Relaxed crystal structures

NaTaB3 (R-3m), relaxed in r2SCAN:
{"group": "R-3m", "cell": {"a": 3.071, "c": 42.579}, "sites": [["Ta", "6c", 0, 0, 0.0388], ["Na", "6c", 0, 0, 0.1275], ["B", "6c", 0, 0, 0.3333], ["B", "6c", 0, 0, 0.4114], ["B", "6c", 0, 0, 0.2553]]}

LiTaB3 (P6/mmm), relaxed in r2SCAN:
{"group": "P6/mmm", "cell": {"a": 3.042, "c": 13.075}, "sites": [["Ta", "2e", 0, 0, 0.1281], ["Li", "2e", 0, 0, 0.3744], ["B", "2c", "1/3", "2/3", 0], ["B", "4h", "1/3", "2/3", 0.2576]]}

Li3Ta3B8 (R-3m), relaxed in r2SCAN:
{"group": "R-3m", "cell": {"a": 3.064, "c": 55.997}, "sites": [["Ta", "3a", 0, 0, 0], ["Ta", "6c", 0, 0, 0.0588], ["Li", "6c", 0, 0, 0.1165], ["Li", "3b", 0, 0, 0.5], ["B", "6c", 0, 0, 0.363], ["B", "6c", 0, 0, 0.3037], ["B", "6c", 0, 0, 0.4224], ["B", "6c", 0, 0, 0.2443]]}

Li3Ti6B14 (R-3m), relaxed in r2SCAN:
{"group": "R-3m", "cell": {"a": 3.026, "c": 83.383}, "sites": [["Ti", "6c", 0, 0, 0.0193], ["Ti", "6c", 0, 0, 0.058], ["Ti", "6c", 0, 0, 0.0966], ["Li", "6c", 0, 0, 0.1335], ["Li", "3b", 0, 0, 0.5], ["B", "6c", 0, 0, 0.3333], ["B", "6c", 0, 0, 0.372], ["B", "6c", 0, 0, 0.2947], ["B", "6c", 0, 0, 0.4106], ["B", "6c", 0, 0, 0.2561], ["B", "6c", 0, 0, 0.4489], ["B", "6c", 0, 0, 0.2178]]}

NaLi2Ti6B14 (R-3m), relaxed in r2SCAN:
{"group": "R-3m", "cell": {"a": 3.031, "c": 85.533}, "sites": [["Ti", "6c", 0, 0, 0.0188], ["Ti", "6c", 0, 0, 0.0565], ["Ti", "6c", 0, 0, 0.0941], ["Li", "6c", 0, 0, 0.1299], ["Na", "3b", 0, 0, 0.5], ["B", "6c", 0, 0, 0.3333], ["B", "6c", 0, 0, 0.371], ["B", "6c", 0, 0, 0.2957], ["B", "6c", 0, 0, 0.4086], ["B", "6c", 0, 0, 0.2581], ["B", "6c", 0, 0, 0.4459], ["B", "6c", 0, 0, 0.2208]]}

NaLi2Hf6B14 (R-3m), relaxed in r2SCAN:
{"group": "R-3m", "cell": {"a": 3.133, "c": 90.032}, "sites": [["Hf", "6c", 0, 0, 0.0193], ["Hf", "6c", 0, 0, 0.058], ["Hf", "6c", 0, 0, 0.0967], ["Li", "6c", 0, 0, 0.1316], ["Na", "3b", 0, 0, 0.5], ["B", "6c", 0, 0, 0.3333], ["B", "6c", 0, 0, 0.372], ["B", "6c", 0, 0, 0.2947], ["B", "6c", 0, 0, 0.4107], ["B", "6c", 0, 0, 0.256], ["B", "6c", 0, 0, 0.449], ["B", "6c", 0, 0, 0.2177]]}

NaLi4Ti10B24 (P6/mmm), relaxed in r2SCAN:
{"group": "P6/mmm", "cell": {"a": 6.053, "c": 25.199}, "sites": [["Ti", "1a", 0, 0, 0], ["Ti", "3f", 0.5, 0, 0], ["Ti", "2e", 0, 0, 0.1278], ["Ti", "6i", 0.5, 0, 0.1278], ["Ti", "2e", 0, 0, 0.2555], ["Ti", "6i", 0.5, 0, 0.2556], ["Li", "2e", 0, 0, 0.3776], ["Li", "6i", 0.5, 0, 0.3759], ["Na", "2d", "1/3", "2/3", 0.5], ["B", "4h", "1/3", "2/3", 0.0639], ["B", "12o", 0.1667, 0.3334, 0.0639], ["B", "4h", "1/3", "2/3", 0.1917], ["B", "12o", 0.1667, 0.3334, 0.1917], ["B", "4h", "1/3", "2/3", 0.3183], ["B", "12o", 0.1665, 0.333, 0.3184]]}

Li5Ti10B24 (P6/mmm), relaxed in r2SCAN:
{"group": "P6/mmm", "cell": {"a": 6.05, "c": 24.421}, "sites": [["Ti", "1a", 0, 0, 0], ["Ti", "3f", 0.5, 0, 0], ["Ti", "2e", 0, 0, 0.1319], ["Ti", "6i", 0.5, 0, 0.1319], ["Ti", "2e", 0, 0, 0.2636], ["Ti", "6i", 0.5, 0, 0.2638], ["Li", "2e", 0, 0, 0.3909], ["Li", "6i", 0.5, 0, 0.388], ["Li", "2d", "1/3", "2/3", 0.5], ["B", "4h", "1/3", "2/3", 0.0659], ["B", "12o", 0.1667, 0.3334, 0.0659], ["B", "4h", "1/3", "2/3", 0.1978], ["B", "12o", 0.1667, 0.3334, 0.1978], ["B", "4h", "1/3", "2/3", 0.3285], ["B", "12o", 0.1664, 0.3328, 0.3285]]}

Li5Ti10B24 (P2/m), relaxed in r2SCAN:
{"group": "P2/m", "cell": {"a": 5.239, "b": 3.026, "c": 24.431, "beta": 91.13}, "sites": [["Ti", "1a", 0, 0, 0], ["Ti", "1e", 0.5, 0.5, 0], ["Ti", "2m", 0.012, 0, 0.1319], ["Ti", "2n", 0.512, 0.5, 0.1319], ["Ti", "2m", 0.024, 0, 0.2638], ["Ti", "2n", 0.524, 0.5, 0.2637], ["Li", "2m", 0.0352, 0, 0.3875], ["Li", "2n", 0.536, 0.5, 0.3898], ["Li", "1f", 0, 0.5, 0.5], ["B", "2m", 0.3393, 0, 0.0659], ["B", "2m", 0.6727, 0, 0.0659], ["B", "2n", 0.1727, 0.5, 0.0659], ["B", "2n", 0.8393, 0.5, 0.0659], ["B", "2m", 0.3513, 0, 0.1978], ["B", "2m", 0.6847, 0, 0.1978], ["B", "2n", 0.1847, 0.5, 0.1978], ["B", "2n", 0.8513, 0.5, 0.1978], ["B", "2m", 0.3637, 0, 0.3286], ["B", "2m", 0.6962, 0, 0.3285], ["B", "2n", 0.1971, 0.5, 0.3285], ["B", "2n", 0.863, 0.5, 0.3284]]}

Na3Li8Ti19WB48 (P6/mmm), relaxed in r2SCAN:
{"group": "P6/mmm", "cell": {"a": 6.055, "c": 25.393}, "sites": [["W", "1a", 0, 0, 0], ["Ti", "3f", 0.5, 0, 0], ["Ti", "2e", 0, 0, 0.1262], ["Ti", "6i", 0.5, 0, 0.1264], ["Ti", "2e", 0, 0, 0.2532], ["Ti", "6i", 0.5, 0, 0.2531], ["Li", "2e", 0, 0, 0.3726], ["Li", "6i", 0.5, 0, 0.3737], ["Na", "2d", "1/3", "2/3", 0.5], ["Na", "1b", 0, 0, 0.5], ["B", "4h", "1/3", "2/3", 0.0628], ["B", "12o", 0.1671, 0.3342, 0.0636], ["B", "4h", "1/3", "2/3", 0.19], ["B", "12o", 0.1667, 0.3334, 0.1899], ["B", "4h", "1/3", "2/3", 0.3157], ["B", "12o", 0.1667, 0.3334, 0.3155]]}

Na2Li9Ti19WB48 (P6/mmm), relaxed in r2SCAN:
{"group": "P6/mmm", "cell": {"a": 6.052, "c": 25.218}, "sites": [["W", "1a", 0, 0, 0], ["Ti", "3f", 0.5, 0, 0], ["Ti", "2e", 0, 0, 0.1272], ["Ti", "6i", 0.5, 0, 0.1273], ["Ti", "2e", 0, 0, 0.2551], ["Ti", "6i", 0.5, 0, 0.255], ["Li", "2e", 0, 0, 0.3762], ["Li", "6i", 0.5, 0, 0.3764], ["Na", "2d", "1/3", "2/3", 0.5], ["Li", "1b", 0, 0, 0.5], ["B", "4h", "1/3", "2/3", 0.0633], ["B", "12o", 0.1671, 0.3342, 0.0641], ["B", "4h", "1/3", "2/3", 0.1914], ["B", "12o", 0.1667, 0.3334, 0.1913], ["B", "4h", "1/3", "2/3", 0.318], ["B", "12o", 0.1667, 0.3334, 0.3178]]}

Na2Li9Ti19WB48 (P6mm), relaxed in r2SCAN:
{"group": "P6mm", "cell": {"a": 6.046, "c": 25.271}, "sites": [["Ti", "1a", 0, 0, 0], ["Ti", "3c", 0.5, 0, 0.0002], ["Ti", "1a", 0, 0, 0.1281], ["Ti", "3c", 0.5, 0, 0.1278], ["Ti", "1a", 0, 0, 0.8725], ["Ti", "3c", 0.5, 0, 0.8725], ["W", "1a", 0, 0, 0.2541], ["Ti", "3c", 0.5, 0, 0.2548], ["Ti", "1a", 0, 0, 0.745], ["Ti", "3c", 0.5, 0, 0.745], ["Li", "1a", 0, 0, 0.3779], ["Li", "3c", 0.5, 0, 0.3774], ["Li", "1a", 0, 0, 0.6243], ["Li", "3c", 0.5, 0, 0.6241], ["Na", "2b", "1/3", "2/3", 0.5003], ["Li", "1a", 0, 0, 0.5002], ["B", "2b", "1/3", "2/3", 0.0638], ["B", "6e", 0.1667, 0.8333, 0.0638], ["B", "2b", "1/3", "2/3", 0.9363], ["B", "6e", 0.1667, 0.8333, 0.9363], ["B", "2b", "1/3", "2/3", 0.1918], ["B", "6e", 0.1671, 0.8329, 0.1908], ["B", "2b", "1/3", "2/3", 0.8088], ["B", "6e", 0.1667, 0.8333, 0.8088], ["B", "2b", "1/3", "2/3", 0.317], ["B", "6e", 0.1663, 0.8337, 0.3184], ["B", "2b", "1/3", "2/3", 0.6824], ["B", "6e", 0.1667, 0.8333, 0.6825]]}

Na2Li9Ti19WB48 (R3m), relaxed in r2SCAN:
{"group": "R3m", "cell": {"a": 6.046, "c": 75.738}, "sites": [["Ti", "3a", 0, 0, 0], ["Ti", "9b", 0.5, 0.5, 0.0001], ["Ti", "3a", 0, 0, 0.0427], ["Ti", "9b", 0.5, 0.5, 0.0426], ["Ti", "3a", 0, 0, 0.9575], ["Ti", "9b", 0.5, 0.5, 0.9575], ["W", "3a", 0, 0, 0.0848], ["Ti", "9b", 0.5, 0.5, 0.085], ["Ti", "3a", 0, 0, 0.9149], ["Ti", "9b", 0.5, 0.5, 0.9149], ["Li", "3a", 0, 0, 0.1262], ["Li", "9b", 0.4998, 0.5002, 0.1258], ["Li", "3a", 0, 0, 0.8749], ["Li", "9b", 0.4992, 0.5008, 0.8745], ["Li", "3a", 0, 0, 0.168], ["Na", "3a", 0, 0, 0.8326], ["Na", "3a", 0, 0, 0.5002], ["B", "3a", 0, 0, 0.3546], ["B", "3a", 0, 0, 0.688], ["B", "9b", 0.1667, 0.8333, 0.0213], ["B", "9b", 0.8333, 0.1667, 0.0213], ["B", "3a", 0, 0, 0.3121], ["B", "3a", 0, 0, 0.6454], ["B", "9b", 0.1667, 0.8333, 0.9787], ["B", "9b", 0.8333, 0.1667, 0.9788], ["B", "3a", 0, 0, 0.3973], ["B", "3a", 0, 0, 0.7306], ["B", "9b", 0.1671, 0.8329, 0.0637], ["B", "9b", 0.8329, 0.1671, 0.0637], ["B", "3a", 0, 0, 0.2695], ["B", "3a", 0, 0, 0.6029], ["B", "9b", 0.1667, 0.8333, 0.9362], ["B", "9b", 0.8333, 0.1667, 0.9362], ["B", "3a", 0, 0, 0.4391], ["B", "3a", 0, 0, 0.7724], ["B", "9b", 0.1663, 0.8337, 0.1062], ["B", "9b", 0.8337, 0.1663, 0.1062], ["B", "3a", 0, 0, 0.2274], ["B", "3a", 0, 0, 0.5606], ["B", "9b", 0.1667, 0.8333, 0.8941], ["B", "9b", 0.8333, 0.1667, 0.8941]]}
